Relaxed structures from a DFT study of interstitial O in amorphous In-Ga-Zn oxide (In:Ga:Zn = 1:3:2)

They can include metastable forms and reference structures, such as a clean host or a free molecule. Learned potentials proposed many of the starting structures, and made any amorphous part.

A periodic cell (Ga36In12O97Zn24), relaxed in r2SCAN:
169
Lattice="12.9185 0 0 0 12.9185 0 0 0 12.9185" pbc="T T T"
O 2.465 2.283 0.069
Ga 10.379 4.854 0.264
O 10.751 11.855 0.251
O 2.088 5.191 0.374
Zn 4.763 8.827 0.481
O 6.611 3.113 0.61
O 4.603 10.872 0.669
O 6.985 12.105 0.686
Zn 6.726 1.229 0.772
Ga 11.239 1.883 0.828
Zn 7.451 6.274 0.795
O 1.334 7.936 0.898
O 11.578 3.686 1.112
O 8.733 0.997 1.237
O 11.49 8.113 1.239
O 0.567 10.811 1.163
In 2.608 11.313 1.176
In 8.92 11.783 1.231
O 5.467 5.549 1.394
O 9.22 5.595 1.426
O 8.578 9.663 1.398
O 12.553 0.799 1.536
Ga 12.094 11.932 1.487
Zn 1.487 1.615 1.695
O 9.743 1.796 1.944
Ga 5.606 11.992 1.915
Ga 5.617 3.846 1.989
Ga 0.037 7.385 2.086
O 2.564 0.139 2.324
Zn 10.288 9.169 2.32
In 2.29 4.783 2.415
O 7.276 7.282 2.408
O 4.77 8.386 2.356
O 5.917 0.815 2.604
O 1.011 3.181 2.725
O 3.952 3.363 2.717
Ga 12.302 4.034 2.812
O 0.164 5.713 2.794
Ga 5.321 6.707 2.825
Zn 6.927 9.119 2.76
O 11.414 10.819 2.899
O 2.576 10.226 2.991
Zn 8.965 6.483 3.158
Zn 2.869 8.255 3.231
O 5.916 10.761 3.226
O 8.709 11.742 3.333
O 3.286 6.293 3.402
O 6.686 3.644 3.507
O 0.605 8.36 3.549
Zn 0.6 10.294 3.471
O 9.954 8.052 3.834
Ga 6.69 1.81 3.959
Zn 10.003 1.898 3.976
O 11.057 3.601 4.098
Ga 2.391 12.726 4.134
Zn 4.191 10.351 4.221
Ga 10.296 11.625 4.186
Ga 3.735 2.644 4.42
O 11.084 0.299 4.535
O 5.886 6.302 4.532
Zn 7.284 11.241 4.549
O 0.763 11.928 4.592
O 2.329 1.503 4.84
O 8.285 1.629 4.786
O 8.791 5.352 4.772
O 7.373 9.189 4.864
O 3.891 12.075 4.894
Ga 7 4.876 4.966
O 3.9 8.653 5.036
Zn 0.004 7.378 5.064
O 5.303 1.916 5.227
Ga 9.155 8.832 5.27
Ga 10.445 4.801 5.443
Zn 3.282 5.746 5.362
Ga 12.55 0.025 5.633
O 3.08 3.878 5.607
O 9.913 10.536 5.621
O 11.683 6.116 5.905
In 5.777 8.054 5.885
O 1.546 6.629 6.1
O 6.753 12.236 6.069
Zn 4.78 0.126 6.228
O 12.624 8.919 6.339
Zn 8.021 0.806 6.519
O 12.728 1.58 6.51
O 6.289 4.286 6.529
In 1.834 2.444 6.716
O 4.219 6.685 6.81
In 2.744 8.18 6.827
O 9.441 8.009 6.865
O 10.337 3.896 7.049
O 2.32 10.239 6.99
O 9.777 0.328 7.14
Ga 5.462 2.758 7.149
Zn 0.333 5.545 7.2
O 6.935 6.935 7.208
O 3.877 1.628 7.345
Ga 0.543 10.207 7.337
O 12.442 11.8 7.289
O 5.507 9.649 7.371
In 11.381 7.877 7.639
Ga 6.436 11.218 7.603
In 10.138 11.272 7.608
In 10.848 2 7.656
O 6.847 1.674 7.847
O 0.806 3.854 7.84
In 5.495 5.748 8.126
O 4.898 12.228 8.139
Ga 8.276 7.569 8.223
O 8.098 11.054 8.352
O 4.877 3.833 8.649
Zn 10.57 5.059 8.621
In 3.861 10.397 8.614
O 1.63 1.422 8.737
O 12.211 6.342 8.714
O 10.695 9.562 8.669
Zn 0.188 0.082 8.792
Ga 3.395 0.643 8.872
O 3.056 8.457 8.954
O 9.169 6.219 9.14
O 0.36 9.478 9.098
O 11.999 1.595 9.367
O 9.317 2.18 9.414
Ga 0.414 2.951 9.412
O 2.606 11.925 9.432
Ga 7.58 1.617 9.535
O 7.726 8.399 9.778
O 11.554 4.033 9.962
O 5.447 6.799 9.962
O 10.309 11.698 10.016
Ga 1.639 8.514 10.085
Ga 11.734 10.2 10.058
Ga 8.487 11.48 10.105
Ga 4.909 3.146 10.32
O 7.343 0.003 10.418
O 3.945 1.558 10.406
Ga 5.986 8.518 10.412
O 5.238 10.229 10.359
O 12.808 11.814 10.499
Zn 12.74 5.587 10.617
Ga 10.46 2.765 10.716
O 6.729 2.863 10.666
O 1.131 3.947 10.78
Zn 8.293 6.658 10.775
Ga 1.669 11.495 10.941
O 1.203 6.988 11.007
Zn 11.217 12.695 11.407
O 4.161 4.26 11.543
O 1.862 9.76 11.491
O 11.797 9.145 11.582
Zn 5.06 6.021 11.75
O 8.001 10.694 11.664
In 5.964 11.692 11.741
O 7.102 5.581 11.928
O 11.096 1.582 11.973
O 9.371 3.764 11.994
Ga 7.513 3.787 12.075
Ga 2.407 3.863 12.056
Ga 3.473 1.009 12.159
O 11.46 5.979 12.162
O 9.167 7.715 12.201
O 6.396 8.462 12.323
O 2.333 12.484 12.311
O 3.892 7.441 12.368
Ga 10.972 7.72 12.406
O 5.123 0.506 12.649
Ga 2.195 6.898 12.577
Ga 8.089 9.131 12.589
Zn 0.397 9.368 12.802

A periodic cell (Ga36In12O97Zn24), relaxed in HSE06:
169
Lattice="12.9185 0 0 0 12.9185 0 0 0 12.9185" pbc="T T T"
O 2.482 2.276 0.052
Ga 10.369 4.857 0.263
O 10.741 11.869 0.272
O 2.104 5.183 0.37
Zn 4.76 8.821 0.481
O 6.605 3.113 0.613
O 4.591 10.881 0.692
O 6.992 12.093 0.679
Zn 6.717 1.224 0.773
Ga 11.235 1.883 0.818
Zn 7.433 6.255 0.806
O 1.317 7.921 0.881
O 11.556 3.684 1.116
O 0.574 10.827 1.148
O 11.485 8.105 1.244
In 2.607 11.332 1.191
In 8.917 11.786 1.246
O 8.739 0.991 1.254
O 5.481 5.542 1.424
O 9.214 5.601 1.42
O 8.585 9.672 1.385
O 12.548 0.802 1.52
Ga 12.098 11.935 1.487
Zn 1.485 1.62 1.677
O 9.742 1.763 1.93
Ga 5.624 11.97 1.912
Ga 5.616 3.839 2
Ga 0.037 7.384 2.084
O 2.546 0.143 2.336
Zn 10.291 9.169 2.322
In 2.293 4.784 2.406
O 7.273 7.289 2.408
O 4.758 8.371 2.355
O 5.926 0.794 2.602
O 1.014 3.192 2.706
O 3.951 3.366 2.729
Ga 12.305 4.034 2.803
O 0.162 5.708 2.771
Ga 5.329 6.71 2.837
Zn 6.949 9.12 2.776
O 11.426 10.823 2.9
O 2.572 10.222 2.986
Zn 8.957 6.483 3.162
Zn 2.88 8.249 3.243
O 5.924 10.754 3.232
O 8.725 11.716 3.337
O 3.276 6.276 3.414
O 6.683 3.636 3.513
O 0.601 8.352 3.546
Zn 0.61 10.292 3.476
O 9.929 8.064 3.837
Ga 6.681 1.804 3.958
Zn 10.001 1.889 3.968
O 11.064 3.596 4.09
Ga 2.384 12.738 4.144
Zn 4.182 10.358 4.215
Ga 10.308 11.613 4.19
Ga 3.731 2.653 4.432
O 11.082 0.287 4.55
O 5.906 6.312 4.535
Zn 7.29 11.237 4.556
O 0.763 11.936 4.597
O 8.278 1.613 4.772
O 8.796 5.333 4.768
O 2.33 1.509 4.854
O 7.374 9.189 4.884
O 3.876 12.076 4.901
Ga 7.001 4.875 4.966
O 3.908 8.659 5.048
Zn 0.011 7.386 5.08
O 5.298 1.917 5.221
Ga 9.155 8.833 5.285
Ga 10.454 4.787 5.438
Zn 3.251 5.746 5.377
Ga 12.551 0.024 5.642
O 3.064 3.876 5.615
O 9.916 10.535 5.628
O 11.686 6.102 5.894
In 5.775 8.055 5.89
O 1.544 6.652 6.132
O 6.757 12.234 6.075
Zn 4.782 0.128 6.224
O 12.609 8.922 6.35
Zn 8.027 0.808 6.518
O 12.73 1.577 6.515
O 6.285 4.285 6.521
In 1.834 2.445 6.721
O 4.219 6.687 6.81
In 2.761 8.183 6.84
O 9.442 8.006 6.878
O 10.348 3.88 7.041
O 2.311 10.223 7.004
O 9.784 0.333 7.157
Ga 5.472 2.76 7.156
Zn 0.316 5.545 7.205
O 6.923 6.938 7.207
O 3.889 1.637 7.348
Ga 0.537 10.201 7.346
O 12.45 11.8 7.289
O 5.505 9.655 7.375
In 11.377 7.891 7.645
Ga 6.436 11.218 7.605
In 10.136 11.278 7.606
In 10.858 1.997 7.661
O 6.858 1.684 7.849
O 0.815 3.856 7.842
In 5.49 5.755 8.119
O 4.896 12.226 8.133
Ga 8.269 7.547 8.221
O 8.102 11.066 8.349
Zn 10.55 5.051 8.619
In 3.863 10.404 8.614
O 1.64 1.423 8.723
O 4.902 3.844 8.651
O 12.178 6.348 8.705
O 10.715 9.586 8.656
Zn 0.193 0.087 8.792
Ga 3.4 0.645 8.866
O 3.059 8.474 8.956
O 9.13 6.187 9.138
O 0.361 9.474 9.103
O 12.011 1.605 9.357
O 9.32 2.188 9.419
Ga 0.418 2.955 9.407
O 2.616 11.928 9.437
Ga 7.587 1.624 9.537
O 7.728 8.395 9.765
O 5.451 6.82 9.941
O 11.547 4.034 9.961
O 10.314 11.689 10.03
Ga 1.644 8.516 10.085
Ga 11.741 10.203 10.061
Ga 8.495 11.485 10.099
Ga 4.911 3.145 10.312
O 7.357 0.008 10.409
O 3.945 1.562 10.396
Ga 5.997 8.533 10.405
O 5.248 10.242 10.355
O 12.816 11.816 10.501
Zn 12.73 5.587 10.618
Ga 10.452 2.776 10.721
O 6.726 2.858 10.671
O 1.123 3.938 10.785
Zn 8.289 6.666 10.781
Ga 1.676 11.497 10.94
O 1.212 6.984 10.995
Zn 11.218 12.69 11.418
O 4.151 4.264 11.518
O 1.86 9.762 11.481
O 11.797 9.147 11.583
O 7.986 10.687 11.64
Zn 5.046 6.03 11.707
In 5.984 11.697 11.727
O 7.092 5.579 11.927
O 11.084 1.585 11.966
O 9.36 3.766 11.999
Ga 2.409 3.857 12.048
Ga 3.485 0.999 12.145
Ga 7.502 3.789 12.076
O 11.443 5.986 12.162
O 9.17 7.735 12.189
O 6.395 8.475 12.315
O 2.35 12.477 12.309
O 3.884 7.432 12.37
Ga 10.969 7.728 12.411
O 5.139 0.496 12.614
Ga 2.19 6.889 12.571
Ga 8.086 9.139 12.584
Zn 0.407 9.373 12.798

A periodic cell (Ga36In12O97Zn24, charge -1, net moment 1 μB), relaxed in r2SCAN:
169
Lattice="12.9185 0 0 0 12.9185 0 0 0 12.9185" pbc="T T T"
O 2.296 2.307 0.141
O 4.46 10.622 0.129
O 10.81 11.558 0.111
Ga 10.408 4.84 0.266
Zn 4.682 8.745 0.347
O 2.035 5.179 0.384
O 9.235 0.877 0.5
O 6.889 12.319 0.494
O 6.773 3.057 0.75
Zn 7.441 6.182 0.786
O 1.323 7.926 0.842
O 4.324 0.294 0.888
Ga 10.881 1.817 0.867
In 8.846 11.733 0.883
O 11.524 3.621 1.116
In 2.782 11.455 1.144
O 11.468 8.112 1.233
O 0.627 10.824 1.173
O 8.51 9.647 1.339
O 5.497 5.462 1.416
O 9.225 5.581 1.419
Ga 12.073 11.882 1.4
O 12.247 0.777 1.601
Zn 7.889 1.698 1.552
Zn 1.174 1.595 1.695
Ga 5.717 12.559 1.871
Ga 5.673 3.774 2.078
Ga 0.042 7.406 2.06
O 9.615 2.184 2.334
O 7.271 7.299 2.337
O 4.833 8.399 2.28
Zn 10.267 9.22 2.268
O 2.057 0.068 2.415
In 2.287 4.75 2.409
Zn 6.813 9.204 2.6
O 6.5 1.076 2.781
O 0.974 3.192 2.772
O 3.987 3.335 2.798
Ga 12.262 4.05 2.778
O 0.141 5.729 2.761
Ga 5.373 6.71 2.773
O 2.662 10.233 2.872
O 11.41 10.816 2.863
O 5.853 11.034 2.952
Zn 8.947 6.52 3.129
O 8.72 11.888 3.083
Zn 2.904 8.277 3.184
Zn 0.673 10.356 3.315
O 3.293 6.293 3.365
O 0.65 8.394 3.503
O 6.708 3.781 3.65
O 9.912 8.101 3.785
Ga 10.252 11.69 4.041
Zn 4.247 10.448 4.06
Zn 10.112 1.966 4.191
O 11.133 3.687 4.193
Ga 2.292 12.744 4.192
Ga 6.828 2.043 4.298
Zn 7.26 11.39 4.311
Ga 3.731 2.657 4.504
O 5.892 6.373 4.511
O 11.066 0.292 4.614
O 7.291 9.297 4.687
O 0.76 11.819 4.733
O 8.803 5.456 4.821
O 3.909 12.168 4.785
O 2.34 1.51 4.944
Zn 0.003 7.45 5.03
O 3.91 8.752 4.958
O 8.408 1.873 5.133
Ga 7.016 5.025 5.097
Ga 9.067 8.92 5.169
Zn 3.24 5.752 5.319
O 5.295 1.93 5.358
Ga 10.45 4.873 5.475
O 9.806 10.627 5.502
O 3.09 3.892 5.694
Ga 12.521 12.871 5.694
In 5.77 8.099 5.804
O 11.666 6.208 5.933
O 6.8 12.213 5.979
O 1.532 6.663 6.067
Zn 4.727 0.08 6.263
O 12.572 8.952 6.306
Zn 8.018 0.727 6.646
O 12.746 1.506 6.584
O 6.253 4.275 6.588
O 4.207 6.702 6.743
In 1.826 2.43 6.794
O 9.372 8.132 6.794
In 2.761 8.222 6.751
O 2.319 10.265 6.97
O 10.361 3.911 7.054
O 6.92 6.882 7.098
O 9.78 0.28 7.23
Zn 0.351 5.581 7.203
Ga 5.457 2.717 7.257
O 5.536 9.598 7.303
Ga 0.538 10.202 7.305
O 12.4 11.768 7.333
O 3.85 1.587 7.484
Ga 6.473 11.165 7.509
In 10.129 11.198 7.545
In 10.802 1.996 7.648
In 11.331 7.866 7.58
O 0.77 3.864 7.843
O 6.828 1.63 7.94
In 5.445 5.717 8.07
Ga 8.249 7.534 8.127
O 4.964 12.159 8.061
O 8.11 10.999 8.318
Zn 10.603 5.05 8.631
In 3.891 10.381 8.57
O 12.202 6.361 8.701
O 10.67 9.528 8.665
Zn 0.135 0.105 8.809
O 4.878 3.779 8.751
O 1.615 1.452 8.892
O 3.054 8.445 8.891
Ga 3.355 0.673 9.039
O 9.156 6.188 9.041
O 0.345 9.456 9.044
O 11.96 1.627 9.343
Ga 0.37 2.981 9.439
O 2.677 11.907 9.449
O 9.295 2.132 9.477
Ga 7.575 1.519 9.626
O 7.725 8.315 9.71
O 5.44 6.692 9.917
O 11.55 4.036 9.986
Ga 1.625 8.502 10.021
Ga 11.727 10.189 10.04
O 10.297 11.667 10.039
Ga 8.482 11.414 10.086
O 5.328 10.127 10.195
Ga 5.987 8.409 10.329
Ga 4.925 3.059 10.418
O 12.809 11.796 10.441
O 7.263 12.786 10.408
Zn 12.737 5.604 10.606
O 4.086 1.378 10.67
Ga 10.518 2.688 10.734
O 1.156 3.996 10.746
Zn 8.309 6.583 10.711
O 6.729 2.758 10.765
O 1.223 6.966 10.944
Ga 1.664 11.479 10.917
O 1.859 9.736 11.412
Zn 11.227 12.694 11.432
O 11.87 9.089 11.531
O 4.151 4.153 11.635
Zn 5.081 5.911 11.72
O 8.062 10.616 11.696
In 5.959 11.411 11.769
O 7.122 5.497 11.898
O 11.332 1.605 11.962
O 9.408 3.703 12.024
Ga 7.552 3.705 12.124
Ga 2.35 3.844 12.084
O 9.215 7.643 12.121
O 11.501 5.965 12.178
O 6.402 8.357 12.229
O 3.891 7.279 12.336
O 2.169 12.531 12.289
Ga 3.376 0.991 12.42
Ga 11.017 7.714 12.388
Ga 2.162 6.862 12.536
Ga 8.088 8.992 12.556
Zn 0.448 9.423 12.785

A periodic cell (Ga36In12O97Zn24, charge -1, net moment 1 μB), relaxed in HSE06:
169
Lattice="12.9185 0 0 0 12.9185 0 0 0 12.9185" pbc="T T T"
O 2.307 2.301 0.121
O 4.462 10.617 0.126
O 10.8 11.564 0.126
Ga 10.401 4.84 0.265
Zn 4.685 8.736 0.345
O 2.049 5.173 0.381
O 6.906 12.293 0.498
O 9.251 0.864 0.572
O 6.764 3.08 0.748
Zn 7.43 6.162 0.798
O 1.303 7.913 0.824
O 4.351 0.285 0.855
Ga 10.898 1.818 0.86
In 8.851 11.731 0.922
O 11.519 3.625 1.112
In 2.793 11.459 1.14
O 11.465 8.105 1.235
O 0.628 10.834 1.177
O 8.511 9.649 1.331
O 5.503 5.463 1.444
O 9.223 5.584 1.414
Ga 12.069 11.88 1.405
Zn 7.866 1.719 1.543
O 12.26 0.773 1.585
Zn 1.19 1.593 1.691
Ga 5.727 12.556 1.863
Ga 5.665 3.776 2.089
Ga 0.042 7.403 2.057
O 9.624 2.192 2.322
O 7.272 7.302 2.339
O 4.836 8.389 2.282
Zn 10.268 9.213 2.272
O 2.102 0.077 2.41
In 2.287 4.755 2.403
Zn 6.819 9.204 2.61
O 0.139 5.726 2.744
O 6.493 1.073 2.779
O 0.979 3.201 2.754
O 3.985 3.341 2.808
Ga 12.266 4.049 2.772
Ga 5.389 6.714 2.785
O 2.674 10.228 2.853
O 11.402 10.819 2.861
O 5.851 11.042 2.955
Zn 8.943 6.516 3.133
O 8.725 11.859 3.106
Zn 2.922 8.271 3.198
Zn 0.695 10.353 3.304
O 3.279 6.28 3.378
O 0.649 8.388 3.498
O 6.702 3.776 3.657
O 9.889 8.109 3.79
Zn 4.238 10.456 4.058
Ga 10.257 11.674 4.057
Zn 10.115 1.954 4.195
O 11.139 3.687 4.184
Ga 2.298 12.757 4.19
Ga 6.82 2.038 4.296
Zn 7.252 11.385 4.322
Ga 3.728 2.667 4.514
O 5.906 6.381 4.519
O 11.068 0.276 4.62
O 7.289 9.296 4.704
O 0.763 11.836 4.71
O 8.807 5.439 4.822
O 3.892 12.161 4.807
O 2.343 1.516 4.949
Zn 0.024 7.455 5.043
O 3.916 8.754 4.971
O 8.399 1.856 5.118
Ga 7.017 5.024 5.1
Ga 9.062 8.918 5.184
Zn 3.22 5.753 5.335
O 5.292 1.937 5.358
Ga 10.46 4.863 5.47
O 9.814 10.617 5.52
O 3.076 3.89 5.7
Ga 12.529 12.869 5.692
In 5.767 8.101 5.812
O 11.67 6.202 5.923
O 6.803 12.213 5.991
O 1.536 6.681 6.1
Zn 4.731 0.085 6.265
O 12.572 8.951 6.313
Zn 8.024 0.732 6.648
O 12.749 1.502 6.581
O 6.252 4.277 6.586
O 4.208 6.705 6.749
In 1.824 2.431 6.795
O 9.37 8.112 6.8
In 2.778 8.224 6.768
O 10.377 3.896 7.045
O 2.312 10.249 6.984
O 6.908 6.885 7.096
O 9.791 0.288 7.235
Zn 0.332 5.581 7.208
Ga 5.465 2.72 7.262
O 5.535 9.601 7.306
Ga 0.533 10.195 7.317
O 12.413 11.768 7.324
O 3.858 1.595 7.489
Ga 6.471 11.165 7.514
In 11.326 7.873 7.564
In 10.125 11.211 7.55
In 10.815 1.994 7.651
O 0.775 3.863 7.841
O 6.835 1.637 7.945
In 5.443 5.719 8.062
Ga 8.245 7.506 8.126
O 4.961 12.154 8.059
O 8.111 11.02 8.319
Zn 10.58 5.042 8.629
O 10.696 9.546 8.638
In 3.894 10.389 8.573
O 4.894 3.789 8.75
O 12.164 6.368 8.689
Zn 0.136 0.109 8.804
O 1.619 1.455 8.875
O 3.057 8.463 8.897
Ga 3.353 0.677 9.034
O 9.109 6.145 9.041
O 0.348 9.455 9.052
O 11.968 1.635 9.335
Ga 0.371 2.986 9.432
O 2.681 11.912 9.449
O 9.294 2.132 9.482
Ga 7.576 1.523 9.631
O 7.731 8.311 9.695
O 5.443 6.712 9.893
O 11.541 4.034 9.982
Ga 1.63 8.505 10.025
Ga 11.729 10.187 10.039
O 10.296 11.653 10.044
Ga 8.48 11.425 10.086
O 5.335 10.136 10.192
Ga 6.001 8.423 10.316
Ga 4.922 3.059 10.41
O 12.811 11.797 10.437
O 7.268 12.794 10.415
Zn 12.725 5.604 10.606
O 4.078 1.387 10.661
Ga 10.507 2.697 10.735
O 1.144 3.989 10.75
Zn 8.304 6.593 10.718
O 6.721 2.757 10.768
O 1.228 6.964 10.934
Ga 1.665 11.482 10.911
O 1.85 9.742 11.408
Zn 11.222 12.681 11.438
O 11.862 9.095 11.534
O 4.137 4.161 11.605
Zn 5.065 5.923 11.676
O 8.05 10.609 11.677
In 5.971 11.387 11.78
O 7.109 5.501 11.898
O 11.301 1.6 11.954
O 9.396 3.706 12.026
Ga 7.54 3.715 12.116
Ga 2.348 3.841 12.076
O 9.217 7.659 12.114
O 11.483 5.969 12.174
O 6.405 8.37 12.215
O 3.881 7.274 12.336
O 2.183 12.52 12.285
Ga 3.382 0.984 12.409
Ga 11.014 7.718 12.391
Ga 2.156 6.854 12.53
Ga 8.089 9 12.55
Zn 0.449 9.428 12.787

A periodic cell (Ga36In12O97Zn24, charge -1, net moment 1 μB), relaxed in HSE06:
169
Lattice="12.9185 0 0 0 12.9185 0 0 0 12.9185" pbc="T T T"
O 2.47 2.237 0
O 10.715 11.796 0.208
Ga 10.372 4.875 0.379
O 2.124 5.131 0.381
Zn 4.801 8.793 0.456
O 6.664 3.138 0.648
Zn 6.446 1.296 0.686
O 4.72 10.923 0.664
O 7.141 12.345 0.662
Zn 7.297 6.358 0.755
Ga 11.077 1.74 0.873
O 1.307 7.771 1.027
O 11.594 8.346 1.099
O 0.605 10.812 1.118
O 11.394 3.526 1.152
In 2.66 11.33 1.157
O 8.995 5.542 1.341
O 12.559 0.747 1.388
O 5.46 5.582 1.447
O 8.61 9.841 1.361
Ga 12.109 11.902 1.398
In 9.025 12.069 1.389
Zn 1.42 1.594 1.625
O 9.728 1.118 1.947
Ga 5.777 11.947 1.908
Ga 5.659 3.9 2.034
Ga 12.755 7.232 2.127
Zn 10.332 9.257 2.235
O 2.541 0.142 2.289
O 11.361 5.898 2.303
O 4.548 8.363 2.288
In 2.327 4.707 2.426
O 7.213 7.372 2.379
O 5.976 0.792 2.592
O 0.935 3.189 2.58
O 4.001 3.323 2.715
Ga 12.231 4.124 2.776
Zn 7.259 9.19 2.808
Ga 5.284 6.795 2.853
Zn 2.646 8.149 2.932
O 2.54 10.189 2.911
O 11.42 10.871 2.868
O 0.465 5.683 3.115
Zn 9.041 6.451 3.068
O 6.002 10.688 3.183
O 3.297 6.246 3.405
Zn 0.576 10.28 3.419
O 8.701 11.679 3.417
O 6.722 3.649 3.523
O 0.478 8.348 3.495
O 9.814 8.159 3.718
Zn 10.035 1.794 3.829
Ga 6.728 1.818 3.951
O 11.069 3.511 4.103
Zn 4.179 10.222 4.062
Ga 2.423 12.685 4.09
Ga 10.323 11.597 4.213
Ga 3.761 2.612 4.417
O 5.931 6.337 4.519
O 11.098 0.247 4.618
Zn 7.242 11.222 4.613
O 0.801 11.901 4.578
O 8.831 5.36 4.737
O 2.379 1.449 4.838
O 8.319 1.593 4.753
O 3.944 11.994 4.776
O 7.397 9.211 4.942
Ga 7.039 4.917 4.958
Zn 0.083 7.282 5.03
O 3.949 8.626 5.057
O 5.332 1.892 5.199
Ga 9.18 8.823 5.28
Ga 10.474 4.738 5.404
Zn 3.271 5.731 5.351
O 3.071 3.845 5.576
O 9.986 10.493 5.643
Ga 12.601 12.906 5.637
O 11.695 6.074 5.896
In 5.784 8.057 5.899
O 1.573 6.601 6.141
O 6.734 12.248 6.101
Zn 4.754 0.08 6.155
O 12.698 8.859 6.336
Zn 8.048 0.812 6.504
O 12.77 1.543 6.512
O 6.3 4.276 6.49
In 1.853 2.418 6.701
O 4.229 6.654 6.807
O 9.469 7.947 6.845
In 2.774 8.166 6.804
O 10.365 3.863 7.037
O 2.344 10.214 6.995
Ga 5.492 2.741 7.122
O 9.777 0.324 7.201
Zn 0.327 5.514 7.208
O 6.949 6.915 7.187
O 3.914 1.608 7.304
Ga 0.568 10.167 7.336
O 12.482 11.768 7.278
O 5.524 9.629 7.428
In 11.415 7.845 7.582
Ga 6.419 11.214 7.62
In 10.152 11.268 7.608
In 10.885 1.982 7.653
O 6.879 1.691 7.839
O 0.83 3.822 7.835
In 5.511 5.736 8.094
O 4.852 12.2 8.114
Ga 8.298 7.513 8.205
O 8.097 11.057 8.331
O 4.931 3.823 8.628
Zn 10.558 5.026 8.615
O 10.756 9.552 8.597
In 3.846 10.352 8.623
O 1.673 1.384 8.69
O 12.185 6.323 8.708
Zn 0.229 0.056 8.772
Ga 3.421 0.589 8.819
O 3.024 8.425 8.949
O 0.406 9.478 9.101
O 9.135 6.159 9.152
O 12.04 1.564 9.347
O 9.329 2.224 9.414
Ga 0.419 2.93 9.399
Ga 7.606 1.649 9.527
O 2.609 11.882 9.451
O 7.756 8.384 9.736
O 5.447 6.844 9.894
O 11.554 4.003 9.967
Ga 11.756 10.169 10.02
O 10.302 11.646 9.996
Ga 1.631 8.464 10.111
Ga 8.483 11.499 10.075
O 3.941 1.546 10.338
Ga 4.918 3.122 10.288
O 7.353 0.024 10.377
Ga 6.033 8.539 10.381
O 5.229 10.22 10.356
O 12.805 11.793 10.482
Zn 12.706 5.563 10.642
O 6.725 2.847 10.699
Ga 10.414 2.805 10.766
O 1.126 3.918 10.771
Zn 8.309 6.686 10.797
Ga 1.645 11.408 10.933
O 1.193 6.945 11.047
Zn 11.211 12.679 11.372
O 4.147 4.244 11.484
O 11.845 9.082 11.486
O 1.83 9.692 11.531
Zn 4.997 6.032 11.62
O 7.884 10.684 11.575
In 5.984 11.694 11.712
O 7.037 5.603 11.877
O 10.917 1.528 11.976
Ga 2.408 3.836 12.035
O 9.351 3.819 12.002
Ga 3.419 0.965 12.051
Ga 7.511 3.842 12.075
O 11.408 5.98 12.188
O 9.164 7.792 12.199
O 3.861 7.425 12.339
O 6.43 8.46 12.313
O 2.355 12.412 12.271
Ga 10.966 7.741 12.367
O 5.082 0.478 12.518
Ga 2.182 6.852 12.623
Ga 8.101 9.213 12.611
Zn 0.362 9.268 12.897
